Relaxed surfaces of Hf7Pd35Te12 (Cmmm)

Miller indices refer to the conventional cell with roughly a = 4.0 Å, b = 131.0 Å, c = 4.0 Å. A slab's termination, or an adsorbate's site, needn't be the most stable one. Unless it was free, the lattice is the bulk crystal's, which may come from another functional.

A (010) slab (Hf7Pd35Te12), relaxed in r2SCAN with the first 44 atoms held:
54
Lattice="4.0327 0 0 0 4.0347 0 0 0 78.0752" pbc="T T F"
Pd 2.016 0 13.102
Pd 0 2.017 13.102
Te 0 0 14.856
Te 2.016 2.017 17.486
Pd 2.016 0 19.24
Pd 0 2.017 19.24
Hf 0 0 21.163
Pd 2.016 2.017 21.163
Pd 2.016 0 23.087
Pd 0 2.017 23.087
Te 2.016 2.017 24.841
Te 0 0 27.471
Pd 2.016 0 29.225
Pd 0 2.017 29.225
Pd 0 0 31.148
Hf 2.016 2.017 31.149
Pd 2.016 0 33.072
Pd 0 2.017 33.072
Te 0 0 34.827
Te 2.016 2.017 37.459
Pd 2.016 0 39.213
Pd 0 2.017 39.212
Hf 0 0 41.137
Pd 2.016 2.017 41.137
Pd 2.016 0 43.06
Pd 0 2.017 43.061
Te 2.016 2.017 44.817
Te 0 0 47.457
Pd 2.016 0 49.193
Pd 0 2.017 49.195
Pd 0 0 51.136
Hf 2.016 2.017 51.147
Pd 2.016 0 53.008
Pd 0 2.017 53.036
Pd 0 0 54.998
Pd 2.016 2.017 55.026
Hf 2.016 0 56.887
Pd 0 2.017 56.898
Pd 0 0 58.839
Pd 2.016 2.017 58.841
Te 0 2.017 60.577
Te 2.016 0 63.217
Pd 0 0 64.973
Pd 2.016 2.017 64.974
Te 0 0 7.509
Pd 2.016 0 9.257
Pd 0 2.017 9.256
Pd 0 0 11.18
Hf 2.016 2.017 11.181
Pd 2.016 0 66.895
Hf 0 2.017 66.893
Pd 0 0 68.818
Pd 2.016 2.017 68.818
Te 2.016 0 70.564

A (010) slab (Hf7Pd35Te12), relaxed in RPBE with the first 48 atoms held:
54
Lattice="4.0327 0 0 0 4.0347 0 0 0 78.2977" pbc="T T F"
Pd 2.016 0 11.276
Hf 0 2.017 11.276
Pd 0 0 13.258
Pd 2.016 2.017 13.258
Te 2.016 0 15.052
Te 0 2.017 17.462
Pd 0 0 19.256
Pd 2.016 2.017 19.256
Hf 2.016 0 21.238
Pd 0 2.017 21.238
Pd 0 0 23.219
Pd 2.016 2.017 23.22
Te 0 2.017 25.015
Te 2.016 0 27.416
Pd 0 0 29.211
Pd 2.016 2.017 29.211
Pd 2.016 0 31.193
Hf 0 2.017 31.194
Pd 0 0 33.176
Pd 2.016 2.017 33.176
Te 2.016 0 34.972
Te 0 2.017 37.382
Pd 0 0 39.162
Pd 2.016 2.017 39.16
Hf 2.016 0 41.173
Pd 0 2.017 41.157
Pd 0 0 43.121
Pd 2.016 2.017 43.089
Pd 0 2.017 45.138
Pd 2.016 0 45.171
Pd 0 0 47.103
Hf 2.016 2.017 47.087
Pd 2.016 0 49.1
Pd 0 2.017 49.098
Te 0 0 50.878
Te 2.016 2.017 53.287
Pd 2.016 0 55.084
Pd 0 2.017 55.083
Hf 0 0 57.066
Pd 2.016 2.017 57.066
Pd 2.016 0 59.048
Pd 0 2.017 59.049
Te 2.016 2.017 60.843
Te 0 0 63.244
Pd 2.016 0 65.04
Pd 0 2.017 65.04
Pd 0 0 67.021
Hf 2.016 2.017 67.022
Te 2.016 0 7.49
Pd 0 0 9.281
Pd 2.016 2.017 9.281
Pd 2.016 0 69.017
Pd 0 2.017 69.017
Te 0 0 70.808

A (010) slab with H added as an adsorbate (HHf14Pd70Te24), relaxed in RPBE with the first 102 atoms held:
109
Lattice="4.0327 4.0347 0 -4.0327 4.0347 0 0 0 78.2977" pbc="T T F"
Te 0 0 6.239
Te 0 4.035 6.239
Pd 0 2.017 8.031
Pd -2.016 4.035 8.031
Pd 2.016 4.035 8.031
Pd 0 6.052 8.031
Pd 0 0 10.026
Hf -2.016 2.017 10.026
Hf 2.016 2.017 10.026
Pd 0 4.035 10.026
Pd 0 2.017 12.008
Pd -2.016 4.035 12.008
Pd 2.016 4.035 12.008
Pd 0 6.052 12.008
Te 0 0 13.803
Te 0 4.035 13.803
Te -2.016 2.017 16.204
Te 2.016 2.017 16.204
Pd 0 2.017 17.999
Pd -2.016 4.035 18
Pd 2.016 4.035 18
Pd 0 6.052 17.999
Hf 0 0 19.982
Pd -2.016 2.017 19.981
Pd 2.016 2.017 19.981
Hf 0 4.035 19.982
Pd 0 2.017 21.965
Pd -2.016 4.035 21.964
Pd 2.016 4.035 21.964
Pd 0 6.052 21.965
Te -2.016 2.017 23.76
Te 2.016 2.017 23.76
Te 0 0 26.17
Te 0 4.035 26.17
Pd -2.016 4.035 27.948
Pd 2.016 4.035 27.948
Pd 0 2.017 27.95
Pd 0 6.052 27.95
Pd 0 0 29.945
Pd 0 4.035 29.945
Hf -2.016 2.017 29.961
Hf 2.016 2.017 29.961
Pd 0 2.017 31.909
Pd -2.016 4.035 31.877
Pd 2.016 4.035 31.877
Pd 0 6.052 31.909
Pd 0 0 33.926
Pd 0 4.035 33.926
Pd -2.016 2.017 33.959
Pd 2.016 2.017 33.959
Pd 0 2.017 35.891
Hf -2.016 4.035 35.875
Hf 2.016 4.035 35.875
Pd 0 6.052 35.891
Pd 0 0 37.886
Pd -2.016 2.017 37.888
Pd 2.016 2.017 37.888
Pd 0 4.035 37.886
Te 0 2.017 39.666
Te 0 6.052 39.666
Te -2.016 4.035 42.076
Te 2.016 4.035 42.076
Pd 0 0 43.871
Pd -2.016 2.017 43.872
Pd 2.016 2.017 43.872
Pd 0 4.035 43.871
Hf 0 2.017 45.854
Pd -2.016 4.035 45.854
Pd 2.016 4.035 45.854
Hf 0 6.052 45.854
Pd 0 0 47.837
Pd -2.016 2.017 47.836
Pd 2.016 2.017 47.836
Pd 0 4.035 47.837
Te -2.016 4.035 49.631
Te 2.016 4.035 49.631
Te 0 2.017 52.033
Te 0 6.052 52.033
Pd 0 0 53.828
Pd -2.016 2.017 53.828
Pd 2.016 2.017 53.828
Pd 0 4.035 53.828
Pd 0 2.017 55.81
Hf -2.016 4.035 55.81
Hf 2.016 4.035 55.81
Pd 0 6.052 55.81
Pd 0 0 57.791
Pd -2.016 2.017 57.792
Pd 2.016 2.017 57.792
Pd 0 4.035 57.791
Te 0 2.017 59.586
Te 0 6.052 59.586
Te -2.016 4.035 61.995
Te 2.016 4.035 61.995
Pd 0 0 63.79
Pd -2.016 2.017 63.79
Pd 2.016 2.017 63.79
Pd 0 4.035 63.79
Hf 0 2.017 65.772
Pd -2.016 4.035 65.772
Pd 2.016 4.035 65.772
Hf 0 6.052 65.772
Pd -2.022 2.023 67.839
Pd -4.027 4.029 67.841
Pd -0.002 4.043 67.78
Pd -2.007 6.049 67.782
H -0.233 1.777 68.002
Te 1.983 4.002 69.637
Te -1.986 4.063 69.65

A (010) slab with H added as an adsorbate (HHf14Pd70Te24), relaxed in RPBE with the first 102 atoms held:
109
Lattice="4.0327 4.0347 0 -4.0327 4.0347 0 0 0 78.2977" pbc="T T F"
Te 0 0 6.239
Te 0 4.035 6.239
Pd 0 2.017 8.031
Pd -2.016 4.035 8.031
Pd 2.016 4.035 8.031
Pd 0 6.052 8.031
Pd 0 0 10.026
Hf -2.016 2.017 10.026
Hf 2.016 2.017 10.026
Pd 0 4.035 10.026
Pd 0 2.017 12.008
Pd -2.016 4.035 12.008
Pd 2.016 4.035 12.008
Pd 0 6.052 12.008
Te 0 0 13.803
Te 0 4.035 13.803
Te -2.016 2.017 16.204
Te 2.016 2.017 16.204
Pd 0 2.017 17.999
Pd -2.016 4.035 18
Pd 2.016 4.035 18
Pd 0 6.052 17.999
Hf 0 0 19.982
Pd -2.016 2.017 19.981
Pd 2.016 2.017 19.981
Hf 0 4.035 19.982
Pd 0 2.017 21.965
Pd -2.016 4.035 21.964
Pd 2.016 4.035 21.964
Pd 0 6.052 21.965
Te -2.016 2.017 23.76
Te 2.016 2.017 23.76
Te 0 0 26.17
Te 0 4.035 26.17
Pd -2.016 4.035 27.948
Pd 2.016 4.035 27.948
Pd 0 2.017 27.95
Pd 0 6.052 27.95
Pd 0 0 29.945
Pd 0 4.035 29.945
Hf -2.016 2.017 29.961
Hf 2.016 2.017 29.961
Pd 0 2.017 31.909
Pd -2.016 4.035 31.877
Pd 2.016 4.035 31.877
Pd 0 6.052 31.909
Pd 0 0 33.926
Pd 0 4.035 33.926
Pd -2.016 2.017 33.959
Pd 2.016 2.017 33.959
Pd 0 2.017 35.891
Hf -2.016 4.035 35.875
Hf 2.016 4.035 35.875
Pd 0 6.052 35.891
Pd 0 0 37.886
Pd -2.016 2.017 37.888
Pd 2.016 2.017 37.888
Pd 0 4.035 37.886
Te 0 2.017 39.666
Te 0 6.052 39.666
Te -2.016 4.035 42.076
Te 2.016 4.035 42.076
Pd 0 0 43.871
Pd -2.016 2.017 43.872
Pd 2.016 2.017 43.872
Pd 0 4.035 43.871
Hf 0 2.017 45.854
Pd -2.016 4.035 45.854
Pd 2.016 4.035 45.854
Hf 0 6.052 45.854
Pd 0 0 47.837
Pd -2.016 2.017 47.836
Pd 2.016 2.017 47.836
Pd 0 4.035 47.837
Te -2.016 4.035 49.631
Te 2.016 4.035 49.631
Te 0 2.017 52.033
Te 0 6.052 52.033
Pd 0 0 53.828
Pd -2.016 2.017 53.828
Pd 2.016 2.017 53.828
Pd 0 4.035 53.828
Pd 0 2.017 55.81
Hf -2.016 4.035 55.81
Hf 2.016 4.035 55.81
Pd 0 6.052 55.81
Pd 0 0 57.791
Pd -2.016 2.017 57.792
Pd 2.016 2.017 57.792
Pd 0 4.035 57.791
Te 0 2.017 59.586
Te 0 6.052 59.586
Te -2.016 4.035 61.995
Te 2.016 4.035 61.995
Pd 0 0 63.79
Pd -2.016 2.017 63.79
Pd 2.016 2.017 63.79
Pd 0 4.035 63.79
Hf 0 2.017 65.772
Pd -2.016 4.035 65.772
Pd 2.016 4.035 65.772
Hf 0 6.052 65.772
Pd 0 0 67.708
Pd -2.016 2.017 67.793
Pd 2.016 2.017 67.793
Pd 0 4.035 67.758
H 0 4.034 69.529
Te -2.109 4.035 69.624
Te 2.109 4.035 69.624
